Relaxed surfaces of PdAgO2 (Pmmm)

Miller indices refer to the conventional cell with roughly a = 3.2 Å, b = 3.1 Å, c = 5.4 Å. A slab's termination, or an adsorbate's site, needn't be the most stable one. Unless it was free, the lattice is the bulk crystal's, which may come from another functional.

A (101) slab (3 Ag, 6 O and 3 Pd atoms), relaxed in RPBE:
12
Lattice="3.0747 0 0 0 6.5124 0 0 0 21.6989" pbc="T T F"
O 1.537 1.299 7.358
Ag 1.537 3.369 7.854
Pd 0 0.184 8.019
O 1.537 5.46 8.59
O 1.537 3.036 10.278
Pd 0 1.848 10.849
Ag 1.537 5.104 10.849
O 1.537 0.66 11.421
O 1.537 4.748 13.109
Pd 0 3.512 13.68
Ag 1.537 0.327 13.845
O 1.537 2.397 14.341

A (101) slab with CO added as an adsorbate (6 Ag, 1 C, 13 O and 6 Pd atoms), relaxed in RPBE with the first 14 atoms held:
26
Lattice="6.1493 0 0 0 6.5124 0 0 0 21.6989" pbc="T T F"
O 1.537 1.299 6.108
O 4.612 1.299 6.108
Ag 1.537 3.369 6.604
Ag 4.612 3.369 6.604
Pd 0 0.184 6.769
Pd 3.075 0.184 6.769
O 1.537 5.46 7.34
O 4.612 5.46 7.34
O 1.537 3.036 9.028
O 4.612 3.036 9.028
Pd 0 1.848 9.599
Pd 3.075 1.848 9.599
Ag 1.537 5.104 9.599
Ag 4.612 5.104 9.599
O 1.531 0.664 10.216
O 4.618 0.664 10.217
O 1.538 4.722 11.792
O 4.611 4.721 11.792
Pd 0 3.516 12.385
Pd 3.074 3.498 12.385
Ag 1.577 0.324 12.599
Ag 4.569 0.325 12.597
O 1.521 2.434 13.093
O 4.628 2.435 13.092
C 3.074 6.474 14.333
O 3.072 6.456 15.481

A (101) slab with CO added as an adsorbate (6 Ag, 1 C, 13 O and 6 Pd atoms), relaxed in RPBE with the first 14 atoms held:
26
Lattice="6.1493 0 0 0 6.5124 0 0 0 21.6989" pbc="T T F"
O 1.537 1.299 6.108
O 4.612 1.299 6.108
Ag 1.537 3.369 6.604
Ag 4.612 3.369 6.604
Pd 0 0.184 6.769
Pd 3.075 0.184 6.769
O 1.537 5.46 7.34
O 4.612 5.46 7.34
O 1.537 3.036 9.028
O 4.612 3.036 9.028
Pd 0 1.848 9.599
Pd 3.075 1.848 9.599
Ag 1.537 5.104 9.599
Ag 4.612 5.104 9.599
O 1.537 0.661 10.166
O 4.612 0.661 10.242
O 4.606 4.728 11.784
O 1.531 4.762 11.824
Pd 3.068 3.529 12.394
Pd 6.143 3.529 12.395
Ag 4.604 0.338 12.643
Ag 1.529 0.355 12.565
O 1.531 2.425 13.096
O 4.606 2.465 13.096
C 4.575 6.353 14.874
O 4.544 0.292 15.923

A (101) slab with CO added as an adsorbate (6 Ag, 1 C, 13 O and 6 Pd atoms), relaxed in RPBE with the first 14 atoms held:
26
Lattice="6.1493 0 0 0 6.5124 0 0 0 21.6989" pbc="T T F"
O 1.537 1.299 6.108
O 4.612 1.299 6.108
Ag 1.537 3.369 6.604
Ag 4.612 3.369 6.604
Pd 0 0.184 6.769
Pd 3.075 0.184 6.769
O 1.537 5.46 7.34
O 4.612 5.46 7.34
O 1.537 3.036 9.028
O 4.612 3.036 9.028
Pd 0 1.848 9.599
Pd 3.075 1.848 9.599
Ag 1.537 5.104 9.599
Ag 4.612 5.104 9.599
O 1.537 0.66 10.172
O 4.612 0.66 10.17
O 1.537 4.744 11.855
O 4.612 4.744 11.855
Pd 0 3.51 12.428
Pd 3.074 3.511 12.429
Ag 1.538 0.326 12.597
Ag 4.61 0.327 12.592
O 1.537 2.4 13.096
O 4.611 2.398 13.095
C 1.108 5.041 16.328
O 1.097 4.389 17.262

A (101) slab with CO added as an adsorbate (6 Ag, 1 C, 13 O and 6 Pd atoms), relaxed in RPBE with the first 14 atoms held:
26
Lattice="6.1493 0 0 0 6.5124 0 0 0 21.6989" pbc="T T F"
O 1.537 1.299 6.108
O 4.612 1.299 6.108
Ag 1.537 3.369 6.604
Ag 4.612 3.369 6.604
Pd 0 0.184 6.769
Pd 3.075 0.184 6.769
O 1.537 5.46 7.34
O 4.612 5.46 7.34
O 1.537 3.036 9.028
O 4.612 3.036 9.028
Pd 0 1.848 9.599
Pd 3.075 1.848 9.599
Ag 1.537 5.104 9.599
Ag 4.612 5.104 9.599
O 1.537 0.663 10.207
O 4.613 0.663 10.207
O 1.533 4.804 11.909
O 4.617 4.804 11.909
Ag 1.585 0.566 12.525
Ag 4.564 0.566 12.525
Pd 0 3.746 12.728
Pd 3.075 3.832 12.793
O 1.124 2.431 13.938
O 5.025 2.431 13.938
C 0 2.006 14.604
O 0 1.329 15.604

A (101) slab with CO2H added as an adsorbate (6 Ag, 1 C, 1 H, 14 O and 6 Pd atoms), relaxed in RPBE with the first 14 atoms held:
28
Lattice="6.1493 0 0 0 6.5124 0 0 0 21.6989" pbc="T T F"
O 1.537 1.299 6.108
O 4.612 1.299 6.108
Ag 1.537 3.369 6.604
Ag 4.612 3.369 6.604
Pd 0 0.184 6.769
Pd 3.075 0.184 6.769
O 1.537 5.46 7.34
O 4.612 5.46 7.34
O 1.537 3.036 9.028
O 4.612 3.036 9.028
Pd 0 1.848 9.599
Pd 3.075 1.848 9.599
Ag 1.537 5.104 9.599
Ag 4.612 5.104 9.599
O 1.537 0.672 10.222
O 4.612 0.666 10.184
O 1.538 4.718 11.874
O 4.612 4.819 11.853
Ag 4.612 0.477 12.588
Pd 3.099 3.629 12.563
Pd 6.126 3.629 12.562
Ag 1.536 0.218 12.701
O 4.613 2.546 13.285
O 1.538 2.367 13.512
C 1.533 2.261 14.86
O 1.527 1.187 15.444
O 1.538 3.474 15.473
H 1.531 3.294 16.431

A (101) slab (6 Ag, 12 O and 6 Pd atoms), relaxed in RPBE with the first 14 atoms held:
24
Lattice="6.1493 0 0 0 6.5124 0 0 0 21.6989" pbc="T T F"
O 1.537 1.299 6.108
O 4.612 1.299 6.108
Ag 1.537 3.369 6.604
Ag 4.612 3.369 6.604
Pd 0 0.184 6.769
Pd 3.075 0.184 6.769
O 1.537 5.46 7.34
O 4.612 5.46 7.34
O 1.537 3.036 9.028
O 4.612 3.036 9.028
Pd 0 1.848 9.599
Pd 3.075 1.848 9.599
Ag 1.537 5.104 9.599
Ag 4.612 5.104 9.599
O 1.537 0.658 10.169
O 4.612 0.66 10.169
O 1.537 4.725 11.849
O 4.612 4.725 11.847
Pd 0.001 3.486 12.411
Pd 3.074 3.486 12.411
Ag 1.537 0.308 12.588
Ag 4.612 0.304 12.584
O 1.537 2.379 13.084
O 4.612 2.372 13.071
